Relaxed structures: Pmc21 AlGaN2(100) [wurtzite (11-20)] on Fd-3m Si(110)

3 cells of AlGaN2(100) on 4 of Si(110), with [01-1] along [1-10]; the film is strained by +4.8% and −4.1% in the plane and +0.3% along its normal. The learned potential PET-MAD placed the film on the substrate, for up to three pairs of terminations. DFT then relaxed up to 6 Å on each side of the interface, with the rest of the substrate held and the rest of the film rigid, and the same atoms of each slab alone.

The interface (36 Al, 36 Ga, 8 H, 72 N and 96 Si atoms), relaxed in r2SCAN+rVV10:
248
Lattice="-7.6806 0 0 -3.8403 -10.862 0 0 0 56" pbc="T T F"
H -7.673 -8.639 7.338
H -3.832 -8.639 7.338
H -9.589 -6.282 7.338
H -5.749 -6.282 7.338
H -7.673 -3.208 7.338
H -3.832 -3.208 7.338
H -5.749 -0.851 7.338
H -1.909 -0.851 7.338
Si -9.593 -10.842 8.554
Si -5.753 -10.842 8.554
Si -7.672 -9.507 8.555
Si -3.832 -9.507 8.555
Si -5.753 -5.411 8.554
Si -1.913 -5.411 8.554
Si -7.672 -4.076 8.555
Si -3.832 -4.076 8.555
Si -7.675 -8.139 10.455
Si -3.834 -8.139 10.455
Si -9.594 -6.785 10.453
Si -5.754 -6.785 10.453
Si -7.675 -2.708 10.455
Si -3.835 -2.708 10.455
Si -5.754 -1.354 10.453
Si -1.913 -1.354 10.453
Si -9.598 -10.858 12.368
Si -5.758 -10.858 12.368
Si -7.677 -9.503 12.367
Si -3.836 -9.503 12.367
Si -9.598 -5.427 12.368
Si -5.758 -5.427 12.368
Si -7.677 -4.072 12.367
Si -3.836 -4.072 12.367
Si -7.681 -8.146 14.282
Si -3.84 -8.146 14.282
Si -9.601 -6.789 14.282
Si -5.76 -6.789 14.282
Si -7.681 -2.716 14.282
Si -3.84 -2.716 14.282
Si -5.76 -1.358 14.282
Si -1.92 -1.358 14.282
Si -7.681 -9.504 16.202
Si -3.84 -9.504 16.202
Si -5.76 -5.431 16.202
Si -1.92 -5.431 16.202
Si -7.681 -4.073 16.202
Si -3.84 -4.073 16.202
Si -5.76 0 16.202
Si -1.92 0 16.202
Si -7.681 -8.146 18.122
Si -3.84 -8.146 18.122
Si -9.601 -6.789 18.122
Si -5.76 -6.789 18.122
Si -7.681 -2.716 18.122
Si -3.84 -2.716 18.122
Si -5.76 -1.358 18.122
Si -1.92 -1.358 18.122
Si -7.681 -9.504 20.042
Si -3.84 -9.504 20.042
Si -5.76 -5.431 20.042
Si -1.92 -5.431 20.042
Si -7.681 -4.073 20.042
Si -3.84 -4.073 20.042
Si -5.76 0 20.042
Si -1.92 0 20.042
Si -7.681 -8.146 21.962
Si -3.84 -8.146 21.962
Si -9.601 -6.789 21.962
Si -5.76 -6.789 21.962
Si -7.681 -2.716 21.962
Si -3.84 -2.716 21.962
Si -5.76 -1.358 21.962
Si -1.92 -1.358 21.962
Si -7.681 -9.504 23.882
Si -3.84 -9.504 23.882
Si -5.76 -5.431 23.882
Si -1.92 -5.431 23.882
Si -7.681 -4.073 23.882
Si -3.84 -4.073 23.882
Si -5.76 0 23.882
Si -1.92 0 23.882
Si -7.646 -8.102 25.729
Si -3.841 -8.03 25.671
Si -9.591 -6.731 25.845
Si -5.772 -1.434 25.781
Si -1.902 -1.439 25.774
Si -5.77 -6.701 25.872
Si -7.69 -2.798 25.873
Si -3.853 -2.756 25.87
Si -3.698 -9.488 27.427
Si -7.493 -9.63 27.482
Si -9.469 -10.801 27.559
Si -1.695 -0.047 27.626
Si -5.83 -5.398 27.901
Si -2.084 -5.45 27.861
Si -7.846 -4.129 27.854
Si -3.991 -3.955 27.926
Si -7.707 -8.111 29.11
Si -3.771 -8.217 29.307
Si -5.718 -7.063 29.602
Si -0.812 -0.989 29.649
Si -6.002 -0.758 29.723
Si -9.692 -6.791 29.831
Si -4.669 -2.728 29.931
Si -8.287 -3.389 30.145
Ga -3.276 -5.003 31.209
Ga -10.615 -9.013 31.349
Ga -6.715 -5.004 31.334
N -5.015 -3.866 31.308
Ga -2.921 -1.835 31.321
N -1.416 -0.472 31.319
N -9.742 -10.811 31.379
Ga -7.441 -8.381 31.379
N -5.953 -6.811 31.372
N -1.887 -3.507 31.415
N -9.224 -7.58 31.52
Ga -7.347 -1.239 31.74
Al -8.58 -10.823 32.92
Al -5.438 -10.193 32.868
N -7.191 -9.517 32.921
N -4.07 -8.876 32.925
Al -4.785 -7.116 32.888
Al -9.262 -6.547 33.025
N -3.341 -5.873 33.001
N -7.827 -5.265 33.007
Al -8.606 -3.61 33.047
Al -5.278 -2.987 32.988
N -3.956 -1.637 32.992
N -7.101 -2.4 33.133
N -9.652 -10.675 34.5
Ga -10.557 -8.957 34.497
Ga -7.304 -8.387 34.519
N -5.805 -7.08 34.514
Ga -6.672 -5.364 34.543
N -1.393 -0.343 34.486
N -9.091 -7.609 34.562
Ga -3.46 -4.781 34.557
N -5.224 -3.991 34.559
N -1.98 -3.442 34.581
Ga -2.826 -1.721 34.554
Ga -7.288 -1.135 34.609
Al -8.595 -10.789 36.099
Al -5.395 -10.197 36.093
N -7.159 -9.514 36.098
N -3.988 -8.895 36.105
Al -4.754 -7.191 36.099
Al -9.237 -6.583 36.121
N -3.321 -5.906 36.129
N -7.826 -5.271 36.121
Al -8.588 -3.572 36.129
Al -5.385 -2.958 36.117
N -7.157 -2.28 36.14
N -3.992 -1.631 36.116
N -9.647 -10.693 37.687
Ga -10.518 -8.975 37.688
Ga -7.302 -8.396 37.686
N -9.081 -7.592 37.687
N -5.806 -7.072 37.687
Ga -6.677 -5.354 37.688
Ga -3.462 -4.775 37.686
N -5.241 -3.971 37.687
N -1.966 -3.452 37.687
Ga -2.837 -1.734 37.688
Ga -7.302 -1.154 37.686
N -1.4 -0.351 37.687
Al -8.588 -10.802 39.262
Al -5.387 -10.195 39.262
N -7.153 -9.516 39.261
N -3.98 -8.878 39.263
Al -4.747 -7.182 39.262
Al -9.227 -6.575 39.262
N -3.313 -5.895 39.261
N -7.82 -5.257 39.263
Al -8.588 -3.561 39.262
Al -5.387 -2.954 39.262
N -7.153 -2.274 39.261
N -3.98 -1.637 39.263
N -9.647 -10.693 40.838
Ga -10.518 -8.975 40.838
Ga -7.302 -8.396 40.837
N -9.081 -7.592 40.838
N -5.806 -7.072 40.838
Ga -6.677 -5.354 40.838
Ga -3.462 -4.775 40.837
N -5.241 -3.971 40.838
N -1.966 -3.452 40.838
Ga -2.837 -1.734 40.838
Ga -7.302 -1.154 40.837
N -1.4 -0.351 40.838
Al -8.588 -10.802 42.413
Al -5.387 -10.195 42.413
N -7.153 -9.516 42.412
N -3.98 -8.878 42.413
Al -4.747 -7.182 42.413
Al -9.227 -6.575 42.413
N -3.313 -5.895 42.412
N -7.82 -5.257 42.413
Al -8.588 -3.561 42.413
Al -5.387 -2.954 42.413
N -7.153 -2.274 42.412
N -3.98 -1.637 42.413
N -9.642 -10.689 43.984
Ga -10.517 -8.976 43.987
Ga -7.295 -8.39 43.983
N -9.079 -7.601 43.98
N -5.802 -7.068 43.984
Ga -6.676 -5.355 43.987
Ga -3.455 -4.769 43.983
N -5.239 -3.98 43.98
N -1.962 -3.447 43.984
Ga -2.836 -1.735 43.987
Ga -7.295 -1.149 43.983
N -1.398 -0.359 43.98
Al -8.578 -10.801 45.538
Al -5.391 -10.2 45.539
Al -4.737 -7.18 45.538
Al -9.231 -6.579 45.539
Al -8.578 -3.56 45.538
Al -5.391 -2.958 45.539
N -7.154 -9.502 45.559
N -3.981 -8.888 45.562
N -3.314 -5.881 45.559
N -7.821 -5.267 45.562
N -7.154 -2.261 45.559
N -3.981 -1.647 45.562
N -9.642 -10.685 47.137
N -9.084 -7.621 47.125
N -5.802 -7.065 47.137
N -5.244 -4 47.125
N -1.962 -3.444 47.137
N -1.403 -0.379 47.125
Ga -10.526 -8.997 47.186
Ga -7.307 -8.383 47.174
Ga -6.685 -5.376 47.186
Ga -3.467 -4.762 47.174
Ga -2.845 -1.755 47.186
Ga -7.307 -1.142 47.174
Al -8.371 -10.839 48.493
Al -5.441 -10.012 48.487
Al -4.531 -7.218 48.493
Al -9.281 -6.392 48.487
Al -8.371 -3.598 48.493
Al -5.441 -2.771 48.487
N -7.163 -9.534 48.694
N -4.037 -8.926 48.703
N -3.322 -5.913 48.694
N -7.878 -5.305 48.703
N -7.163 -2.292 48.694
N -4.037 -1.685 48.703

The strained slab of Pmc21 AlGaN2(100) [wurtzite (11-20)] alone (36 Al, 36 Ga and 72 N atoms), relaxed in r2SCAN+rVV10:
144
Lattice="-7.6806 0 0 -3.8403 -10.862 0 0 0 30.72" pbc="T T F"
N -9.686 -10.762 6.724
N -9.073 -7.653 6.717
N -5.846 -7.141 6.724
N -5.233 -4.032 6.717
N -2.006 -3.521 6.724
N -1.392 -0.411 6.717
Ga -10.284 -9.025 6.882
Ga -7.32 -8.232 6.881
Ga -6.443 -5.404 6.882
Ga -3.48 -4.612 6.88
Ga -2.603 -1.784 6.882
Ga -7.32 -0.991 6.881
Al -8.575 -10.858 8.221
Al -5.392 -10.219 8.227
N -3.972 -8.925 8.246
Al -4.735 -7.237 8.221
Al -9.232 -6.598 8.227
N -7.812 -5.304 8.246
Al -8.575 -3.616 8.221
Al -5.392 -2.978 8.227
N -3.972 -1.683 8.246
N -7.156 -9.565 8.253
N -3.316 -5.944 8.253
N -7.156 -2.324 8.253
N -9.621 -10.729 9.838
Ga -10.497 -9.01 9.848
Ga -7.288 -8.421 9.847
N -9.068 -7.617 9.837
N -5.781 -7.109 9.838
Ga -6.656 -5.389 9.848
Ga -3.448 -4.801 9.847
N -5.227 -3.996 9.836
N -1.941 -3.488 9.838
Ga -2.816 -1.768 9.848
Ga -7.289 -1.18 9.847
N -1.387 -0.376 9.837
Al -8.574 -10.838 11.408
Al -5.377 -10.229 11.408
N -7.145 -9.549 11.411
N -3.969 -8.92 11.411
Al -4.733 -7.218 11.408
Al -9.218 -6.609 11.408
N -3.305 -5.928 11.411
N -7.81 -5.299 11.411
Al -8.574 -3.597 11.408
Al -5.377 -2.988 11.408
N -7.145 -2.308 11.411
N -3.969 -1.679 11.411
N -9.629 -10.725 12.984
Ga -10.5 -9.007 12.984
Ga -7.284 -8.428 12.983
N -9.063 -7.624 12.984
N -5.788 -7.105 12.984
Ga -6.659 -5.387 12.984
Ga -3.444 -4.807 12.983
N -5.223 -4.003 12.984
N -1.948 -3.484 12.984
Ga -2.819 -1.766 12.984
Ga -7.284 -1.186 12.983
N -1.382 -0.383 12.984
Al -8.57 -10.835 14.559
Al -5.369 -10.227 14.559
N -7.135 -9.548 14.558
N -3.962 -8.91 14.56
Al -4.729 -7.214 14.559
Al -9.209 -6.607 14.559
N -3.295 -5.927 14.558
N -7.802 -5.289 14.56
Al -8.57 -3.593 14.559
Al -5.369 -2.986 14.559
N -7.135 -2.307 14.558
N -3.962 -1.669 14.56
N -9.629 -10.725 16.135
Ga -10.5 -9.007 16.135
Ga -7.284 -8.428 16.134
N -9.063 -7.624 16.134
N -5.788 -7.105 16.135
Ga -6.659 -5.387 16.135
Ga -3.444 -4.807 16.134
N -5.223 -4.003 16.134
N -1.948 -3.484 16.135
Ga -2.819 -1.766 16.135
Ga -7.284 -1.186 16.134
N -1.382 -0.383 16.134
Al -8.57 -10.835 17.71
Al -5.369 -10.227 17.71
N -7.135 -9.548 17.709
N -3.962 -8.91 17.71
Al -4.729 -7.214 17.71
Al -9.209 -6.607 17.71
N -3.295 -5.927 17.709
N -7.802 -5.289 17.71
Al -8.57 -3.593 17.71
Al -5.369 -2.986 17.71
N -7.135 -2.307 17.709
N -3.962 -1.669 17.71
N -9.624 -10.721 19.28
Ga -10.499 -9.008 19.284
Ga -7.277 -8.422 19.28
N -9.061 -7.633 19.277
N -5.784 -7.1 19.28
Ga -6.658 -5.388 19.284
Ga -3.437 -4.802 19.28
N -5.221 -4.012 19.277
N -1.944 -3.479 19.28
Ga -2.818 -1.767 19.284
Ga -7.277 -1.181 19.28
N -1.38 -0.391 19.277
Al -8.56 -10.833 20.835
Al -5.373 -10.232 20.835
Al -4.719 -7.212 20.835
Al -9.213 -6.611 20.835
Al -8.56 -3.592 20.835
Al -5.373 -2.99 20.835
N -7.136 -9.534 20.855
N -3.963 -8.92 20.859
N -3.296 -5.913 20.855
N -7.803 -5.299 20.859
N -7.136 -2.293 20.855
N -3.963 -1.679 20.859
N -9.624 -10.717 22.433
N -9.066 -7.653 22.421
N -5.784 -7.097 22.433
N -5.226 -4.032 22.421
N -1.944 -3.476 22.433
N -1.385 -0.411 22.421
Ga -10.508 -9.029 22.483
Ga -7.289 -8.415 22.471
Ga -6.667 -5.408 22.483
Ga -3.449 -4.794 22.471
Ga -2.827 -1.787 22.483
Ga -7.289 -1.174 22.471
Al -5.423 -10.044 23.784
Al -4.513 -7.25 23.789
Al -9.263 -6.424 23.784
Al -8.353 -3.63 23.789
Al -5.423 -2.803 23.784
Al -4.513 -0.009 23.789
N -7.145 -9.566 23.991
N -4.019 -8.958 24
N -3.305 -5.945 23.991
N -7.86 -5.337 24
N -7.145 -2.325 23.991
N -4.019 -1.717 24

The interface (36 Al, 36 Ga, 8 H, 72 N and 96 Si atoms), relaxed in r2SCAN+rVV10:
248
Lattice="-7.6806 0 0 -3.8403 -10.862 0 0 0 56" pbc="T T F"
H -7.673 -8.639 7.281
H -3.832 -8.639 7.281
H -9.589 -6.282 7.28
H -5.749 -6.282 7.28
H -7.673 -3.208 7.281
H -3.832 -3.208 7.281
H -5.749 -0.851 7.28
H -1.909 -0.851 7.28
Si -9.593 -10.842 8.496
Si -5.753 -10.842 8.496
Si -7.672 -9.507 8.497
Si -3.832 -9.507 8.497
Si -5.753 -5.411 8.496
Si -1.913 -5.411 8.496
Si -7.672 -4.076 8.497
Si -3.832 -4.076 8.497
Si -7.675 -8.139 10.397
Si -3.834 -8.139 10.397
Si -9.594 -6.785 10.395
Si -5.754 -6.785 10.395
Si -7.675 -2.708 10.397
Si -3.835 -2.708 10.397
Si -5.754 -1.354 10.395
Si -1.913 -1.354 10.395
Si -9.598 -10.858 12.31
Si -5.758 -10.858 12.31
Si -7.677 -9.503 12.309
Si -3.836 -9.503 12.309
Si -9.598 -5.427 12.31
Si -5.758 -5.427 12.31
Si -7.677 -4.072 12.309
Si -3.836 -4.072 12.309
Si -7.681 -8.146 14.224
Si -3.84 -8.146 14.224
Si -9.601 -6.789 14.224
Si -5.76 -6.789 14.224
Si -7.681 -2.716 14.224
Si -3.84 -2.716 14.224
Si -5.76 -1.358 14.224
Si -1.92 -1.358 14.224
Si -7.681 -9.504 16.144
Si -3.84 -9.504 16.144
Si -5.76 -5.431 16.144
Si -1.92 -5.431 16.144
Si -7.681 -4.073 16.144
Si -3.84 -4.073 16.144
Si -5.76 0 16.144
Si -1.92 0 16.144
Si -7.681 -8.146 18.064
Si -3.84 -8.146 18.064
Si -9.601 -6.789 18.064
Si -5.76 -6.789 18.064
Si -7.681 -2.716 18.064
Si -3.84 -2.716 18.064
Si -5.76 -1.358 18.064
Si -1.92 -1.358 18.064
Si -7.681 -9.504 19.984
Si -3.84 -9.504 19.984
Si -5.76 -5.431 19.984
Si -1.92 -5.431 19.984
Si -7.681 -4.073 19.984
Si -3.84 -4.073 19.984
Si -5.76 0 19.984
Si -1.92 0 19.984
Si -7.681 -8.146 21.904
Si -3.84 -8.146 21.904
Si -9.601 -6.789 21.904
Si -5.76 -6.789 21.904
Si -7.681 -2.716 21.904
Si -3.84 -2.716 21.904
Si -5.76 -1.358 21.904
Si -1.92 -1.358 21.904
Si -7.681 -9.504 23.824
Si -3.84 -9.504 23.824
Si -5.76 -5.431 23.824
Si -1.92 -5.431 23.824
Si -7.681 -4.073 23.824
Si -3.84 -4.073 23.824
Si -5.76 0 23.824
Si -1.92 0 23.824
Si -9.594 -6.931 25.626
Si -5.764 -6.948 25.617
Si -3.852 -2.618 25.741
Si -3.843 -8.253 25.817
Si -7.658 -2.627 25.752
Si -1.913 -1.266 25.799
Si -5.755 -1.246 25.779
Si -7.675 -8.277 25.855
Si -1.93 -5.298 27.212
Si -5.755 -5.496 27.358
Si -7.625 -4.155 27.531
Si -3.9 -4.136 27.519
Si -9.611 -10.822 27.781
Si -3.837 -9.459 27.924
Si -1.887 -0.058 27.861
Si -7.648 -9.499 28.006
Si -9.58 -6.303 29.212
Si -1.886 -1.903 29.333
Si -5.868 -1.591 29.419
Si -5.664 -6.431 29.461
Si -3.938 -2.976 29.53
Si -3.724 -7.673 29.6
Si -7.617 -3.134 29.619
Si -7.673 -7.607 29.657
N -7.466 -4.086 31.227
Al -8.819 -5.484 31.349
Al -5.659 -4.797 31.316
N -4.283 -3.465 31.29
N -3.556 -7.952 31.419
N -8.096 -7.34 31.473
N -4.261 -10.812 31.592
Al -4.943 -1.599 31.581
Al -1.867 -1.07 31.555
Al -4.892 -9.198 31.75
Al -9.499 -8.505 31.718
N -3.568 -0.418 31.652
N -5.505 -5.807 32.938
N -2.2 -5.345 32.93
Ga -3.081 -3.594 32.894
Ga -7.561 -3.007 32.941
Ga -6.905 -7.219 33.033
Ga -3.726 -6.611 32.96
N -1.656 -2.261 33.045
N -6.049 -8.896 33.137
N -6.062 -1.738 33.096
Ga -6.963 -0.051 33.083
Ga -7.534 -10.251 33.151
N -9.356 -9.53 33.177
N -7.413 -4.154 34.536
N -4.206 -3.541 34.538
N -3.575 -7.726 34.572
N -8.085 -7.124 34.591
Al -8.85 -5.422 34.565
Al -5.639 -4.813 34.56
Al -4.977 -1.834 34.631
Al -1.806 -1.237 34.631
N -4.253 -10.767 34.678
Al -4.978 -9.053 34.681
Al -9.497 -8.433 34.67
N -3.558 -0.54 34.702
Ga -7.543 -10.254 36.219
N -9.334 -9.47 36.211
N -6.061 -8.915 36.212
Ga -6.934 -7.202 36.18
Ga -3.711 -6.625 36.182
N -5.492 -5.824 36.156
N -2.204 -5.325 36.163
Ga -3.089 -3.611 36.162
Ga -7.545 -3.047 36.158
N -1.64 -2.254 36.2
N -6.047 -1.728 36.193
Ga -6.92 -0.009 36.205
N -4.232 -10.753 37.761
Al -4.999 -9.057 37.761
Al -9.479 -8.45 37.761
N -3.565 -7.771 37.76
N -8.072 -7.133 37.761
Al -8.84 -5.436 37.761
Al -5.639 -4.83 37.761
N -7.405 -4.15 37.76
N -4.232 -3.512 37.761
Al -4.999 -1.816 37.761
Al -1.799 -1.209 37.761
N -3.565 -0.529 37.76
Ga -10.77 -10.851 39.337
Ga -7.554 -10.271 39.336
N -9.333 -9.467 39.336
N -6.059 -8.948 39.336
Ga -6.929 -7.23 39.337
Ga -3.714 -6.651 39.336
N -5.493 -5.847 39.336
N -2.218 -5.327 39.336
Ga -3.089 -3.609 39.337
Ga -7.554 -3.03 39.336
N -1.653 -2.226 39.336
N -6.059 -1.707 39.336
N -4.232 -10.753 40.912
Al -4.999 -9.057 40.912
Al -9.479 -8.45 40.912
N -3.565 -7.771 40.91
N -8.072 -7.133 40.912
Al -8.84 -5.436 40.912
Al -5.639 -4.83 40.912
N -7.405 -4.15 40.91
N -4.232 -3.512 40.912
Al -4.999 -1.816 40.912
Al -1.799 -1.209 40.912
N -3.565 -0.529 40.91
Ga -10.77 -10.851 42.488
Ga -7.554 -10.271 42.486
N -9.333 -9.467 42.487
N -6.059 -8.948 42.487
Ga -6.929 -7.23 42.488
Ga -3.714 -6.651 42.486
N -5.493 -5.847 42.487
N -2.218 -5.327 42.487
Ga -3.089 -3.609 42.488
Ga -7.554 -3.03 42.486
N -1.653 -2.226 42.487
N -6.059 -1.707 42.487
N -4.239 -10.76 44.059
Al -5.001 -9.06 44.057
Al -9.485 -8.45 44.057
N -3.573 -7.77 44.058
N -8.08 -7.14 44.059
Al -8.841 -5.439 44.057
Al -5.645 -4.83 44.057
N -7.414 -4.15 44.058
N -4.239 -3.519 44.059
Al -5.001 -1.819 44.057
Al -1.805 -1.209 44.057
N -3.573 -0.529 44.058
Ga -10.766 -10.855 45.612
Ga -7.56 -10.265 45.613
N -9.339 -9.459 45.636
N -6.052 -8.952 45.633
Ga -6.925 -7.234 45.612
Ga -3.719 -6.645 45.613
N -5.499 -5.839 45.636
N -2.212 -5.332 45.633
Ga -3.085 -3.613 45.612
Ga -7.56 -3.024 45.613
N -1.659 -2.218 45.636
N -6.052 -1.711 45.633
N -4.236 -10.768 47.22
Al -5.002 -9.084 47.24
Al -9.504 -8.436 47.236
N -3.588 -7.783 47.212
N -8.076 -7.148 47.22
Al -8.842 -5.463 47.24
Al -5.663 -4.816 47.236
N -7.428 -4.163 47.212
N -4.236 -3.527 47.22
Al -5.002 -1.842 47.24
Al -1.823 -1.195 47.236
N -3.588 -0.542 47.212
Ga -7.595 -10.068 48.575
Ga -6.703 -7.249 48.574
Ga -3.755 -6.448 48.575
Ga -2.862 -3.629 48.574
Ga -7.595 -2.827 48.575
Ga -6.703 -0.008 48.574
N -6.115 -8.99 48.739
N -2.275 -5.37 48.739
N -6.115 -1.749 48.739
N -9.348 -9.486 48.751
N -5.508 -5.866 48.751
N -1.667 -2.245 48.751

The strained slab of Pmc21 AlGaN2(100) [wurtzite (11-20)] alone (36 Al, 36 Ga and 72 N atoms), relaxed in r2SCAN+rVV10:
144
Lattice="-7.6806 0 0 -3.8403 -10.862 0 0 0 30.72" pbc="T T F"
N -4.266 -10.856 6.704
N -3.559 -7.84 6.714
N -8.106 -7.236 6.704
N -7.4 -4.22 6.714
N -4.266 -3.615 6.704
N -3.559 -0.599 6.714
Al -4.764 -9.15 6.914
Al -9.516 -8.321 6.919
Al -8.604 -5.529 6.914
Al -5.676 -4.7 6.919
Al -4.764 -1.909 6.914
Al -1.836 -1.079 6.919
Ga -7.544 -10.317 8.241
Ga -6.92 -7.311 8.229
Ga -3.704 -6.696 8.241
Ga -3.08 -3.69 8.229
Ga -7.544 -3.076 8.241
Ga -6.92 -0.07 8.229
N -9.322 -9.548 8.292
N -6.034 -9.002 8.281
N -5.482 -5.927 8.291
N -2.194 -5.382 8.281
N -1.642 -2.306 8.291
N -6.034 -1.761 8.281
N -4.217 -10.824 9.855
Al -4.976 -9.115 9.877
Al -9.471 -8.513 9.879
N -3.552 -7.817 9.859
N -8.057 -7.203 9.855
Al -8.816 -5.495 9.877
Al -5.631 -4.892 9.879
N -7.393 -4.196 9.859
N -4.217 -3.583 9.855
Al -4.976 -1.874 9.877
Al -1.79 -1.271 9.879
N -3.552 -0.575 9.859
Ga -7.53 -10.325 11.435
N -9.313 -9.533 11.442
N -6.037 -9.001 11.438
Ga -6.915 -7.287 11.431
Ga -3.69 -6.704 11.435
N -5.473 -5.912 11.442
N -2.197 -5.381 11.438
Ga -3.075 -3.667 11.431
Ga -7.53 -3.084 11.435
N -1.633 -2.292 11.442
N -6.037 -1.76 11.438
Ga -6.915 -0.046 11.431
N -4.217 -10.813 13.011
Al -4.985 -9.117 13.01
Al -9.465 -8.51 13.01
N -3.55 -7.83 13.009
N -8.057 -7.192 13.011
Al -8.825 -5.496 13.01
Al -5.624 -4.889 13.01
N -7.39 -4.21 13.009
N -4.217 -3.572 13.011
Al -4.985 -1.876 13.01
Al -1.784 -1.269 13.01
N -3.55 -0.589 13.009
Ga -7.539 -10.331 14.585
N -9.318 -9.527 14.585
N -6.044 -9.008 14.586
Ga -6.915 -7.29 14.586
Ga -3.699 -6.71 14.585
N -5.478 -5.907 14.585
N -2.203 -5.387 14.586
Ga -3.074 -3.669 14.586
Ga -7.539 -3.089 14.585
N -1.638 -2.286 14.585
N -6.044 -1.766 14.586
Ga -6.915 -0.048 14.586
N -4.217 -10.813 16.161
Al -4.985 -9.117 16.161
Al -9.465 -8.51 16.161
N -3.55 -7.83 16.16
N -8.057 -7.192 16.161
Al -8.825 -5.496 16.161
Al -5.624 -4.889 16.161
N -7.39 -4.21 16.16
N -4.217 -3.572 16.161
Al -4.985 -1.876 16.161
Al -1.784 -1.269 16.161
N -3.55 -0.589 16.16
Ga -7.539 -10.331 17.736
N -9.318 -9.527 17.736
N -6.044 -9.008 17.736
Ga -6.915 -7.29 17.737
Ga -3.699 -6.71 17.736
N -5.478 -5.907 17.736
N -2.203 -5.387 17.736
Ga -3.074 -3.669 17.737
Ga -7.539 -3.089 17.736
N -1.638 -2.286 17.736
N -6.044 -1.766 17.736
Ga -6.915 -0.048 17.737
N -4.224 -10.82 19.308
Al -4.986 -9.12 19.306
Al -9.47 -8.51 19.307
N -3.559 -7.83 19.307
N -8.065 -7.199 19.308
Al -8.826 -5.499 19.306
Al -5.63 -4.889 19.307
N -7.399 -4.209 19.307
N -4.224 -3.579 19.308
Al -4.986 -1.879 19.306
Al -1.79 -1.269 19.307
N -3.559 -0.589 19.307
Ga -7.545 -10.325 20.862
N -9.324 -9.519 20.885
N -6.037 -9.012 20.883
Ga -6.91 -7.294 20.861
Ga -3.705 -6.704 20.862
N -5.484 -5.898 20.885
N -2.197 -5.392 20.883
Ga -3.07 -3.673 20.861
Ga -7.545 -3.084 20.862
N -1.644 -2.278 20.885
N -6.037 -1.771 20.883
Ga -6.91 -0.052 20.861
N -4.221 -10.828 22.47
Al -4.987 -9.143 22.489
Al -9.489 -8.496 22.486
N -3.573 -7.843 22.461
N -8.062 -7.207 22.47
Al -8.827 -5.523 22.489
Al -5.649 -4.875 22.486
N -7.413 -4.222 22.461
N -4.221 -3.587 22.47
Al -4.987 -1.902 22.489
Al -1.808 -1.255 22.486
N -3.573 -0.602 22.461
Ga -7.58 -10.128 23.824
Ga -6.688 -7.309 23.823
Ga -3.74 -6.507 23.824
Ga -2.848 -3.688 23.823
Ga -7.58 -2.887 23.824
Ga -6.688 -0.068 23.823
N -9.333 -9.546 24
N -6.1 -9.05 23.988
N -5.493 -5.925 24
N -2.26 -5.429 23.988
N -1.653 -2.305 24
N -6.1 -1.809 23.988
